Relaxed structures: amorphous Si58B32Al10 oxide

A learned potential made each cell by melting and quenching, and DFT then relaxed it at 0 K.

A cell of the glass, with its volume free (Al4B12O66Si21), relaxed in r2SCAN+rVV10:
103
Lattice="11.201 0 0 0 11.201 0 0 0 11.201" pbc="T T T"
Si 5.368 1.917 0.078
O 11.105 5.986 0.138
O 4.756 3.39 0.157
O 6.979 2.08 0.328
O 8.006 8.428 0.44
Si 8.206 1.077 0.473
B 1.701 2.895 0.518
O 7.572 10.776 0.516
Si 3.777 4.634 0.572
Al 10.776 1.057 0.755
Si 1.098 9.925 0.844
B 8.087 9.623 1.042
O 2.615 10.41 0.965
O 4.762 0.777 1.083
O 0.61 2.359 1.096
O 2.387 3.928 1.056
O 0.702 8.436 1.164
O 4.835 9.131 1.223
O 4.457 5.623 1.619
Si 4.127 10.566 1.571
Al 0.135 6.809 1.651
O 9.149 1.386 1.874
O 0.234 10.921 1.931
O 8.773 9.664 2.209
B 8.428 6.741 2.395
O 9.682 6.855 2.352
O 7.181 6.612 2.481
O 1.165 5.955 2.704
O 6.368 4.08 2.844
Al 5.674 5.67 2.856
O 4.097 10.655 3.168
B 0.484 10.55 3.313
Si 8.717 1.627 3.471
O 7.165 1.958 3.478
O 2.637 3.777 3.64
B 6.36 3.073 3.69
Si 9.198 9.871 3.725
Si 1.68 5.109 3.949
O 10.813 9.708 3.887
O 1.582 10.991 3.887
O 9.65 2.76 4.109
O 8.928 0.199 4.184
Si 3.126 0.011 4.325
O 5.08 6.251 4.358
O 3.264 1.594 4.467
O 8.498 8.766 4.638
B 2.897 2.903 4.656
O 0.396 4.425 4.699
O 5.584 3.051 4.833
O 2.477 6.126 4.933
Si 10.541 3.418 5.315
Si 3.975 6.455 5.486
O 3.435 10.251 5.571
O 2.705 3.357 5.928
B 4.391 9.297 5.902
O 4.025 7.993 6.031
B 8.711 8.875 6.012
O 5.695 9.681 6.101
O 6.583 1.019 6.228
O 11.094 2.151 6.212
Si 6.044 2.545 6.303
O 9.614 4.297 6.324
O 8.231 10.037 6.601
O 9.438 7.968 6.663
O 7.173 3.583 6.796
O 4.19 5.423 6.761
Si 6.769 10.695 6.771
Si 3.644 3.938 7.1
O 4.814 2.823 7.303
Si 8.608 3.723 7.455
Si 10.658 1.852 7.77
O 9.096 2.248 7.909
O 4.015 11.016 7.985
O 2.248 1.334 8.1
B 2.701 0.059 8.223
O 10.829 0.324 8.235
O 2.721 3.914 8.425
Al 9.599 7.979 8.369
O 6.585 10.801 8.375
O 1.879 10.243 8.627
O 0.294 2.869 8.737
O 8.579 4.667 8.759
Si 1.891 2.651 8.969
O 7.992 8.035 9.01
O 10.752 9.019 9.07
Si 0.332 10.38 9.11
Si 5.18 11.047 9.093
O 10.203 6.371 9.189
B 8.988 5.64 9.57
O 1.398 6.694 9.617
O 5.156 1.284 9.811
B 0.174 6.35 10.095
O 4.878 9.826 10.066
B 2.654 6.67 10.236
Si 7.468 7.514 10.419
O 2.163 2.337 10.517
O 3.309 5.514 10.478
O 8.213 6.058 10.61
O 5.862 7.417 10.586
O 3.228 7.877 10.579
O 9.502 1.133 10.741
O 0.44 10.771 10.765
Si 4.693 8.484 10.923

A cell of the glass, with its volume free (Al4B12O66Si21), relaxed in r2SCAN+rVV10:
103
Lattice="11.4744 0 0 0 11.4744 0 0 0 11.4744" pbc="T T T"
Si 4.359 4.462 0.239
Si 10.554 5.979 0.243
O 5.661 5.355 0.27
O 8.885 5.482 0.397
O 0.219 0.054 0.564
O 2.922 4.995 0.74
O 4.628 3.014 0.848
O 0.224 4.994 0.77
O 10.924 7.397 0.809
O 9.473 9.23 0.753
Si 6.267 8.803 0.907
O 7.31 10.073 0.897
O 3.818 0.787 1.081
Al 7.143 5.819 1.12
B 10.692 8.722 1.06
O 7.153 7.519 1.233
B 8.523 9.839 1.509
B 4.323 1.932 1.646
Si 1.588 4.846 1.642
O 0.164 9.452 1.708
B 0.106 10.832 1.727
O 5.194 9.193 2.054
O 1.441 3.386 2.345
O 7.231 4.996 2.618
O 1.741 5.975 2.787
O 8.83 10.167 2.808
O 11.419 0.042 2.89
O 4.568 2.035 2.97
Si 5.496 9.577 3.601
B 6.383 5.102 3.66
O 5.466 6.144 3.731
Si 0.913 3.218 3.888
O 5.214 11.128 3.888
O 10.819 3.622 3.981
B 8.261 9.882 4.038
O 7.024 9.281 4.053
Si 5.168 1.216 4.236
Si 0.759 0.201 4.253
O 1.145 1.748 4.433
Si 1.854 5.811 4.403
O 6.678 1.761 4.544
O 8.598 3.107 4.538
O 4.544 8.598 4.456
O 2.028 10.723 4.454
B 7.231 3.021 4.578
B 9.657 3.949 4.644
O 6.388 4.112 4.615
O 1.837 4.224 4.765
Si 4.673 7.035 4.832
O 0.48 6.408 4.98
O 3.158 6.497 5.006
O 8.925 10.13 5.186
O 9.617 5.103 5.408
O 4.213 1.457 5.501
O 11.445 11.26 5.691
Si 10.789 6.025 6.028
O 5.499 6.985 6.211
Al 1.706 10.454 6.151
Al 9.928 10.726 6.41
O 10.345 7.511 6.53
O 1.321 8.865 6.639
Si 3.762 1.104 6.999
O 2.479 0.165 7.116
O 11.449 5.263 7.326
Si 0.021 8.319 7.381
O 8.854 0.195 7.536
O 6.612 4.926 7.456
Si 5.574 6.104 7.543
O 8.295 2.644 7.604
O 4.969 0.269 7.75
O 3.635 2.56 7.758
O 4.02 5.565 7.786
O 10.659 9.699 7.798
B 8.459 1.475 8.153
B 0.651 5.926 8.314
Al 7.219 3.725 8.51
O 0.516 7.276 8.526
O 4.417 9.253 8.737
O 5.893 7.065 8.832
O 6.822 10.26 8.832
Si 5.242 10.644 8.892
O 1.645 5.269 9.021
Si 8.213 10.992 9.05
Si 4.298 2.816 9.204
O 5.87 2.858 9.221
Si 3.193 5.641 9.155
B 10.679 10.201 9.302
O 11.273 0.09 9.364
O 8.093 1.096 9.449
Si 4.835 7.969 9.662
O 9.305 10.071 9.687
O 8.098 4.504 9.785
O 3.893 4.326 10.011
O 3.533 7.003 9.95
O 10.27 5.65 10.122
O 3.458 1.874 10.195
O 0.121 9.476 10.182
B 9.007 5.147 10.428
O 4.938 11.243 10.369
Si 0.713 10.962 10.588
O 2.322 11.061 10.634
Si 3.621 0.476 10.974
O 5.445 8.553 11.014

A cell of the glass, with its volume free (Al3B11O63Si21), relaxed in r2SCAN+rVV10:
98
Lattice="11.3055 0 0 0 11.3055 0 0 0 11.3055" pbc="T T T"
O 8.712 5.787 0.128
O 8.678 8.188 0.264
O 4.464 9.69 0.514
O 5.715 4.177 0.591
B 9.079 6.955 0.759
O 2.202 1.18 1.027
O 1.254 3.65 0.961
O 7.703 2.389 1.092
Si 2.156 2.605 1.821
O 9.861 6.881 1.847
B 4.87 9.305 1.769
O 3.587 3.321 1.959
Si 4.855 4.288 1.958
O 5.743 8.263 1.956
B 8.596 2.683 2.081
O 4.574 5.876 2.205
O 9.697 1.883 2.315
Si 5.689 6.905 2.822
O 4.323 10 2.806
O 8.467 3.785 2.895
B 9.824 0.738 3.034
O 7.093 6.093 2.967
O 5.833 3.776 3.145
O 1.623 2.228 3.31
Al 10.319 7.645 3.272
O 8.734 11.275 3.3
O 11.056 0.333 3.525
Si 7.201 4.546 3.536
O 9.237 8.74 3.94
O 0.503 7.392 3.962
Si 1.146 0.895 4.087
O 2.23 11.003 4.093
Si 3.577 10.131 4.212
O 5.203 7.326 4.327
Si 8.522 10.069 4.393
O 6.907 9.853 4.537
B 3.901 7.317 4.676
O 3.14 8.592 4.688
O 3.09 6.311 4.952
O 7.291 4.564 5.144
Al 1.698 7.384 5.137
O 4.559 10.779 5.314
O 0.904 1.348 5.675
Si 6.117 10.635 5.721
O 6.884 0.778 5.926
O 9.036 10.625 5.851
O 5.261 3.564 5.973
B 6.326 4.407 6.099
O 2.965 2.492 6.222
B 1.665 2.306 6.482
Si 8.358 0.593 6.654
O 9.409 1.794 6.651
O 1.437 7.657 6.784
O 10.146 7.665 6.946
Si 4.127 3.252 7.09
O 6.282 9.841 7.136
Al 10.996 1.456 7.224
O 7.774 7.362 7.152
O 6.415 5.107 7.254
O 0.876 2.744 7.471
B 9.001 7.653 7.676
O 3.504 4.572 7.787
Si 0.247 7.634 7.827
Si 6.611 6.54 7.933
O 5.193 7.326 7.987
O 11.155 0.078 8.208
O 8.002 0.184 8.194
O 4.737 2.306 8.239
Si 6.752 10.511 8.553
O 0.26 6.216 8.651
O 0.426 8.871 8.849
O 9.381 5.264 8.896
B 2.971 5.024 8.958
O 9.149 7.931 9.013
O 5.452 11.245 9.095
B 10.714 5.332 9.221
O 3.029 6.364 9.23
Si 4.179 7.473 9.236
Si 11.281 10.322 9.404
Si 4.778 1.32 9.518
O 7.017 6.207 9.458
O 3.687 9.024 9.569
O 7.255 9.521 9.729
O 2.454 4.184 9.904
O 3.286 0.983 9.983
Si 8.186 5.242 10.009
O 0.913 2.085 10.244
O 7.623 3.735 10.165
O 11.134 4.482 10.203
Si 8.725 8.971 10.166
O 9.859 10.13 10.201
O 1.094 10.811 10.496
Si 1.115 3.644 10.638
O 5.726 1.918 10.681
O 4.921 7.544 10.727
Si 1.882 0.881 10.755
B 4.392 8.832 10.773
Si 6.7 3.038 11.291

A cell of the glass, with its volume free (Al4B12O66Si21), relaxed in r2SCAN+rVV10:
103
Lattice="11.4113 0 0 0 11.4113 0 0 0 11.4113" pbc="T T T"
B 4.262 0.807 0.242
O 9.981 9.525 0.228
O 3.301 11.245 0.226
Si 8.437 8.986 0.258
O 2.82 8.676 0.512
B 5.371 3.918 0.612
O 6.297 2.923 0.723
B 9.216 3.692 0.675
O 8.826 5.005 0.674
O 10.337 0.622 0.879
Si 2.228 7.26 0.917
O 0.274 5.138 1.076
O 5.205 0.848 1.25
Si 2.551 10.165 1.158
O 0.964 10.371 1.197
Si 10.75 10.538 1.273
B 6.124 1.836 1.553
O 4.438 4.029 1.618
O 3.225 6.304 1.678
O 0.811 7.364 1.684
O 8.062 8.879 1.794
B 0.059 6.234 1.946
O 9.508 3.187 1.997
B 10.602 2.745 2.479
Si 3.628 5.024 2.621
O 3.238 10.151 2.622
O 6.876 1.745 2.688
O 10.293 10.155 2.779
O 10.58 6.241 2.935
O 5.883 9.553 2.904
O 0.27 2.508 3.061
Si 7.19 8.609 3.079
O 6.783 7.039 3.16
O 2.4 4.297 3.304
O 6.736 4.243 3.514
Si 4.555 10.177 3.552
O 4.614 5.664 3.736
Si 6.206 5.731 3.936
Si 6.978 2.713 3.997
O 4.759 0.286 4.06
Si 9.493 10.157 4.171
Al 1.173 3.56 4.272
O 8.203 9.131 4.261
O 8.977 0.238 4.493
Si 10.493 5.952 4.55
O 8.404 2.677 4.774
O 11.366 4.665 4.808
O 8.899 5.78 4.806
O 4.316 9.178 4.801
O 5.911 2.08 5.078
B 5.36 0.827 5.162
O 10.547 9.779 5.334
O 11.019 7.207 5.427
Si 9.18 1.462 5.533
O 6.632 5.924 5.491
O 1.495 2.668 5.728
O 10.712 1.835 5.755
B 7.968 5.796 5.792
B 3.54 8.884 5.833
O 2.873 7.774 6.105
O 5.417 0.073 6.316
Si 10.776 8.529 6.324
B 0.371 2.406 6.434
O 8.489 1.067 6.936
O 3.313 9.888 6.923
O 8.299 5.684 7.097
O 9.41 8.318 7.171
O 0.531 8.832 7.361
Al 2.172 8.484 7.546
Si 4.518 10.919 7.536
O 0.191 2.687 7.77
B 8.386 8.749 7.901
O 3.856 0.804 8.21
O 8.119 10.083 8.211
Si 8.398 0.422 8.394
Si 7.463 6.2 8.376
O 7.485 7.846 8.419
O 5.917 5.77 8.501
O 5.229 9.962 8.597
O 4.956 3.327 8.75
O 2.516 2.829 8.99
O 2.605 7.716 9.005
O 6.975 0.634 9.109
Si 3.928 2.12 9.131
Si 0.936 2.846 9.192
O 9.637 0.591 9.348
Si 4.981 4.812 9.389
O 3.498 5.509 9.399
Al 6.682 10.343 9.418
O 8.238 5.464 9.573
B 2.738 6.573 9.621
O 0.667 4.357 9.8
O 0.486 1.804 10.291
O 10.554 6.34 10.511
Al 10.274 1.414 10.733
O 4.281 1.731 10.662
Si 0.419 5.456 10.885
Si 8.979 6.05 10.856
O 1.83 6.449 10.851
O 7.331 9.83 10.896
O 9.444 2.945 11.03
O 5.409 4.773 10.953
O 8.348 7.468 11.147
